Relaxed surfaces of GeGaSe (P63mc)

Miller indices refer to the conventional cell with roughly a = 3.9 Å, c = 22.5 Å. A slab's termination, or an adsorbate's site, needn't be the most stable one. Unless it was free, the lattice is the bulk crystal's, which may come from another functional.

A (0001) slab (4 Ga, 4 Ge and 4 Se atoms), relaxed in r2SCAN+D4 with the first 4 atoms held:
12
Lattice="3.8584 0 0 -1.9292 3.3415 0 0 0 33.103" pbc="T T F"
Ga 0 0 13.796
Se 1.929 1.114 14.895
Se 0 0 18.208
Ga 1.929 1.114 19.312
Se 0 0 6.97
Ga 0 2.228 8.074
Ge 0 2.228 10.505
Ge 0 0 11.377
Ge 1.929 1.114 21.743
Ge 0 0 22.615
Ga 0 0 25.034
Se 0 2.228 26.133

A (10-10) slab (16 Ga, 16 Ge and 16 Se atoms), relaxed in r2SCAN+D4:
48
Lattice="3.8584 0 0 0 22.4763 0 0 0 26.192" pbc="T T F"
Ge 0 10.913 6.364
Se 0 3.858 6.886
Ga 0 8.737 7.426
Ge 1.929 11.43 7.833
Ga 1.929 3.099 8.031
Se 1.929 18.421 8.042
Se 1.929 7.341 8.153
Ge 1.929 0.661 8.522
Ga 1.929 13.743 8.509
Ge 0 21.814 9.048
Ga 0 19.33 9.09
Se 0 15.086 9.242
Ge 1.929 10.862 10.256
Se 1.929 4.04 10.364
Ga 1.929 8.419 10.402
Ge 0 0.464 11.327
Ga 0 2.906 11.365
Se 0 7.322 11.467
Ge 0 11.674 11.463
Se 0 18.475 11.455
Ga 0 14.085 11.561
Ga 1.929 19.589 12.463
Ge 1.929 22.021 12.466
Se 1.929 15.217 12.583
Se 0 3.979 13.609
Ga 0 8.351 13.729
Ge 0 10.783 13.726
Ga 1.929 2.847 14.631
Ge 1.929 0.436 14.729
Se 1.929 7.237 14.737
Se 1.929 18.56 14.725
Ga 1.929 14.145 14.827
Ge 1.929 11.702 14.865
Se 0 15.278 15.828
Ga 0 19.657 15.79
Ge 0 22.1 15.936
Se 1.929 3.848 16.951
Ga 1.929 8.092 17.102
Ge 1.929 10.576 17.144
Ga 0 2.505 17.683
Ge 0 11.9 17.67
Se 0 18.579 18.039
Se 0 7.183 18.15
Ga 0 14.337 18.161
Ge 0 0.192 18.359
Ga 1.929 19.975 18.766
Se 1.929 15.096 19.306
Ge 1.929 22.152 19.828

A (11-20) slab (24 Ga, 24 Ge and 24 Se atoms), relaxed in r2SCAN+D4:
72
Lattice="6.6829 0 0 0 22.4763 0 0 0 23.586" pbc="T T F"
Ge 4.078 10.783 6.407
Ge 2.605 22.021 6.407
Se 4.503 3.702 6.895
Se 2.18 14.94 6.895
Se 0.077 7.37 6.974
Se 6.606 18.608 6.974
Ge 0.488 0.371 7.247
Ge 6.195 11.61 7.247
Ga 4.792 8.605 7.329
Ga 1.891 19.843 7.329
Ga 6.519 2.712 7.483
Ga 0.164 13.95 7.483
Ge 3.196 0.469 8.763
Ge 1.19 10.761 8.843
Ge 3.487 11.707 8.763
Ge 5.492 21.999 8.843
Ga 3.37 2.892 8.855
Se 3.415 7.269 8.907
Ga 1.173 8.308 8.865
Ga 3.313 14.13 8.855
Se 3.268 18.507 8.907
Ga 5.51 19.547 8.865
Se 1.171 4.059 8.991
Se 5.512 15.297 8.991
Ge 6.611 0.448 10.836
Se 4.48 3.959 10.808
Se 0.059 7.274 10.843
Ga 4.51 8.345 10.85
Ge 4.509 10.778 10.773
Ge 0.072 11.686 10.836
Se 2.203 15.197 10.808
Se 6.624 18.512 10.843
Ga 2.173 19.583 10.85
Ge 2.174 22.016 10.773
Ga 0.028 2.879 10.886
Ga 6.655 14.117 10.886
Ge 3.269 0.448 12.75
Ga 3.37 2.879 12.699
Se 3.4 7.274 12.743
Ga 1.168 8.345 12.736
Ge 3.414 11.686 12.75
Ga 3.313 14.117 12.699
Se 3.283 18.512 12.743
Ga 5.515 19.583 12.736
Se 1.139 3.959 12.778
Ge 1.168 10.778 12.813
Se 5.544 15.197 12.778
Ge 5.515 22.016 12.813
Se 4.512 4.059 14.595
Se 2.17 15.297 14.595
Ga 0.028 2.892 14.731
Se 0.074 7.269 14.679
Ga 4.514 8.308 14.721
Ge 4.532 10.761 14.743
Ga 6.655 14.13 14.731
Se 6.609 18.507 14.679
Ga 2.169 19.547 14.721
Ge 2.151 21.999 14.743
Ge 6.538 0.469 14.823
Ge 0.145 11.707 14.823
Ga 3.178 2.712 16.103
Ga 3.505 13.95 16.103
Ge 3.829 0.371 16.339
Ga 1.45 8.605 16.257
Ge 2.854 11.61 16.339
Ga 5.233 19.843 16.257
Se 3.419 7.37 16.612
Se 3.264 18.608 16.612
Se 1.161 3.702 16.691
Se 5.522 14.94 16.691
Ge 0.737 10.783 17.179
Ge 5.946 22.021 17.179

A (11-22) slab (24 Ga, 24 Ge and 24 Se atoms), relaxed in r2SCAN+D4 with the first 28 atoms held:
72
Lattice="6.6829 0 0 0 22.8051 0 0 0 24.7877" pbc="T T F"
Se 4.455 3.244 10.212
Se 5.569 14.646 10.212
Se 0 6.509 10.773
Se 3.341 17.912 10.773
Ga 4.455 7.597 10.96
Ga 5.569 19 10.96
Ge 4.455 9.993 11.371
Ge 5.569 21.395 11.371
Ge 0 10.853 11.518
Ge 3.341 22.255 11.518
Ga 3.341 1.834 11.928
Ga 0 13.237 11.928
Se 1.114 2.917 12.114
Se 2.228 14.32 12.114
Se 3.341 6.183 12.674
Se 0 17.585 12.674
Ga 1.114 7.271 12.861
Ga 2.228 18.674 12.861
Ge 1.114 9.666 13.272
Ge 2.228 21.069 13.272
Ge 3.341 10.526 13.42
Ge 0 21.929 13.42
Ga 0 1.508 13.829
Ga 3.341 12.91 13.829
Se 4.455 2.591 14.015
Se 5.569 13.993 14.015
Se 0 5.856 14.576
Se 3.341 17.259 14.576
Se 0 7.232 6.986
Ge 4.026 10.714 7.03
Se 3.341 18.635 6.986
Ge 5.999 22.117 7.03
Ga 4.731 8.411 7.559
Ga 5.293 19.814 7.559
Ge 6.183 11.349 7.934
Ge 3.841 22.752 7.934
Se 1.125 3.351 8.179
Se 2.216 14.753 8.179
Ga 3.112 2.198 8.492
Ga 0.23 13.6 8.492
Se 3.359 6.823 8.885
Se 6.665 18.226 8.885
Ga 1.11 7.837 9.002
Ga 2.231 19.239 9.002
Ge 1.141 10.257 9.406
Ge 2.2 21.659 9.406
Ge 3.435 11.215 9.512
Ge 6.589 22.618 9.512
Ga 0.031 2.194 9.987
Ga 3.311 13.596 9.987
Ga 4.44 6.861 14.791
Ga 5.585 18.264 14.791
Ge 4.485 9.276 15.219
Ge 5.539 20.678 15.219
Ge 0.099 10.216 15.43
Ge 3.242 21.619 15.43
Ga 3.377 1.22 15.773
Ga 6.647 12.622 15.773
Se 1.163 2.37 15.872
Se 2.179 13.773 15.872
Ga 1.379 6.906 16.35
Ga 1.962 18.308 16.35
Se 3.345 5.623 16.508
Se 6.679 17.026 16.508
Ge 2.817 9.838 16.94
Ge 0.524 21.241 16.94
Ga 6.524 0.767 17.12
Ga 3.5 12.17 17.12
Ge 0.679 8.912 17.602
Ge 2.662 20.315 17.602
Se 4.516 1.681 17.844
Se 5.508 13.084 17.844
